Relaxed structures: monolayer PtTe2 on Cu(100)

The learned potential PET-MAD placed the sheet on the contact. DFT then relaxed the sheet and the contact's outer planes.

The sheet on a slab of the contact (Cu75Pt7Te14), relaxed in r2SCAN+rVV10:
96
Lattice="-1.9793 10.2847 0 -7.9172 -6.8565 0 0 0 26.4266" pbc="T T F"
Cu -6.466 -4.799 7.033
Cu -5.014 -2.743 7.033
Cu -7.125 -1.371 7.033
Cu -3.563 -0.686 7.033
Cu 0 0 7.033
Cu -5.674 0.686 7.033
Cu -2.111 1.371 7.033
Cu -7.785 2.057 7.033
Cu -4.223 2.743 7.033
Cu -0.66 3.428 7.033
Cu -6.334 4.114 7.033
Cu -2.771 4.799 7.033
Cu -4.882 6.171 7.033
Cu -1.32 6.857 7.033
Cu -3.431 8.228 7.033
Cu -6.796 -3.085 8.769
Cu -3.233 -2.4 8.769
Cu -5.344 -1.028 8.769
Cu -1.781 -0.343 8.769
Cu -7.455 0.343 8.769
Cu -3.893 1.029 8.769
Cu -0.33 1.714 8.769
Cu -6.004 2.4 8.769
Cu -2.441 3.085 8.769
Cu -8.115 3.771 8.769
Cu -4.552 4.457 8.769
Cu -0.99 5.142 8.769
Cu -6.664 5.828 8.769
Cu -3.101 6.514 8.769
Cu -1.649 8.571 8.769
Cu -6.466 -4.799 10.559
Cu -5.014 -2.743 10.559
Cu -7.125 -1.371 10.559
Cu -3.563 -0.686 10.559
Cu 0 0 10.559
Cu -5.674 0.686 10.559
Cu -2.111 1.371 10.559
Cu -7.785 2.057 10.559
Cu -4.223 2.743 10.559
Cu -0.66 3.428 10.559
Cu -6.334 4.114 10.559
Cu -2.771 4.799 10.559
Cu -4.882 6.171 10.559
Cu -1.32 6.856 10.559
Cu -3.431 8.228 10.559
Cu -6.796 -3.085 12.353
Cu -3.233 -2.4 12.353
Cu -5.344 -1.028 12.353
Cu -1.781 -0.343 12.353
Cu -7.455 0.343 12.353
Cu -3.893 1.029 12.353
Cu -0.33 1.714 12.353
Cu -6.004 2.4 12.353
Cu -2.441 3.085 12.353
Cu -8.115 3.771 12.353
Cu -4.552 4.457 12.353
Cu -0.99 5.142 12.353
Cu -6.664 5.828 12.353
Cu -3.101 6.514 12.353
Cu -1.649 8.571 12.353
Cu -8.576 -3.423 14.129
Cu -5.01 -2.753 14.132
Cu -7.115 -1.348 14.126
Cu -3.559 -0.666 14.131
Cu -5.681 0.694 14.099
Cu -4.216 2.746 14.126
Cu -9.881 3.416 14.088
Cu -6.335 4.1 14.095
Cu -2.77 4.811 14.102
Cu -4.896 6.162 14.13
Cu -1.334 6.853 14.104
Cu -3.456 8.222 14.142
Cu -6.458 -4.795 14.151
Cu -2.079 1.364 14.15
Cu -7.804 2.049 14.152
Te -6.651 -2.892 16.315
Te -4.636 0.535 16.439
Te -8.606 0.549 16.519
Te -0.658 0.517 16.476
Te -2.667 3.991 16.504
Te -4.64 7.383 16.454
Te -6.583 3.96 16.57
Pt -4.654 -1.756 17.848
Pt -6.615 -5.173 17.884
Pt -8.591 -1.749 17.919
Pt -6.608 1.671 17.946
Pt -2.655 1.679 17.882
Pt -2.668 8.535 17.921
Pt -4.622 5.116 17.964
Te -4.665 -4.001 19.309
Te -6.588 -0.641 19.303
Te -2.686 -0.6 19.296
Te -8.616 2.846 19.328
Te -4.613 2.797 19.333
Te -0.669 2.806 19.298
Te -2.635 6.264 19.345

The sheet on a slab of the contact (Cu90Pt7Te14), relaxed in r2SCAN+rVV10:
111
Lattice="-1.9793 10.2847 0 -7.9172 -6.8565 0 0 0 28.222" pbc="T T F"
Cu -6.796 -3.085 7.038
Cu -3.233 -2.4 7.038
Cu -5.344 -1.028 7.038
Cu -1.781 -0.343 7.038
Cu -7.455 0.343 7.038
Cu -3.893 1.029 7.038
Cu -0.33 1.714 7.038
Cu -6.004 2.4 7.038
Cu -2.441 3.085 7.038
Cu -8.115 3.771 7.038
Cu -4.552 4.457 7.038
Cu -0.99 5.142 7.038
Cu -6.664 5.828 7.038
Cu -3.101 6.514 7.038
Cu -1.649 8.571 7.038
Cu -6.466 -4.799 8.776
Cu -5.014 -2.743 8.776
Cu -7.125 -1.371 8.776
Cu -3.563 -0.686 8.776
Cu 0 0 8.776
Cu -5.674 0.686 8.776
Cu -2.111 1.371 8.776
Cu -7.785 2.057 8.776
Cu -4.223 2.743 8.776
Cu -0.66 3.428 8.776
Cu -6.334 4.114 8.776
Cu -2.771 4.799 8.776
Cu -4.882 6.171 8.776
Cu -1.32 6.857 8.776
Cu -3.431 8.228 8.776
Cu -6.796 -3.085 10.565
Cu -3.233 -2.4 10.565
Cu -5.344 -1.028 10.565
Cu -1.781 -0.343 10.565
Cu -7.455 0.343 10.565
Cu -3.893 1.029 10.565
Cu -0.33 1.714 10.565
Cu -6.004 2.4 10.565
Cu -2.441 3.085 10.565
Cu -8.115 3.771 10.565
Cu -4.552 4.457 10.565
Cu -0.99 5.142 10.565
Cu -6.664 5.828 10.565
Cu -3.101 6.514 10.565
Cu -1.649 8.571 10.565
Cu -6.466 -4.799 12.348
Cu -5.014 -2.743 12.348
Cu -7.125 -1.371 12.348
Cu -3.563 -0.686 12.348
Cu 0 0 12.348
Cu -5.674 0.686 12.348
Cu -2.111 1.371 12.348
Cu -7.785 2.057 12.348
Cu -4.223 2.743 12.348
Cu -0.66 3.428 12.348
Cu -6.334 4.114 12.348
Cu -2.771 4.799 12.348
Cu -4.882 6.171 12.348
Cu -1.32 6.856 12.348
Cu -3.431 8.228 12.348
Cu -6.796 -3.085 14.139
Cu -3.233 -2.4 14.139
Cu -5.344 -1.028 14.139
Cu -1.781 -0.343 14.139
Cu -7.455 0.343 14.139
Cu -3.893 1.029 14.139
Cu -0.33 1.714 14.139
Cu -6.004 2.4 14.139
Cu -2.441 3.085 14.139
Cu -8.115 3.771 14.139
Cu -4.552 4.457 14.139
Cu -0.99 5.142 14.139
Cu -6.664 5.828 14.139
Cu -3.101 6.514 14.139
Cu -1.649 8.571 14.139
Cu -6.458 -4.795 15.931
Cu -8.577 -3.421 15.916
Cu -5.009 -2.751 15.917
Cu -7.119 -1.349 15.912
Cu -3.56 -0.668 15.916
Cu -5.679 0.691 15.886
Cu -2.08 1.364 15.932
Cu -7.803 2.05 15.93
Cu -4.217 2.748 15.91
Cu -9.884 3.417 15.879
Cu -6.335 4.1 15.885
Cu -2.77 4.811 15.891
Cu -4.897 6.164 15.914
Cu -1.331 6.853 15.895
Cu -3.455 8.222 15.923
Te -6.652 -2.898 18.102
Te -4.637 0.533 18.228
Te -4.633 7.375 18.247
Te -8.603 0.543 18.314
Te -0.657 0.51 18.272
Te -2.666 3.986 18.296
Te -6.581 3.956 18.365
Pt -4.652 -1.76 19.635
Pt -6.615 -5.176 19.678
Pt -8.589 -1.755 19.712
Pt -6.606 1.667 19.74
Pt -2.657 1.674 19.674
Pt -2.666 8.529 19.721
Pt -4.621 5.11 19.761
Te -4.667 -4.002 21.102
Te -6.586 -0.646 21.098
Te -2.692 -0.605 21.088
Te -8.617 2.843 21.126
Te -4.613 2.79 21.132
Te -0.674 2.8 21.095
Te -2.635 6.256 21.144
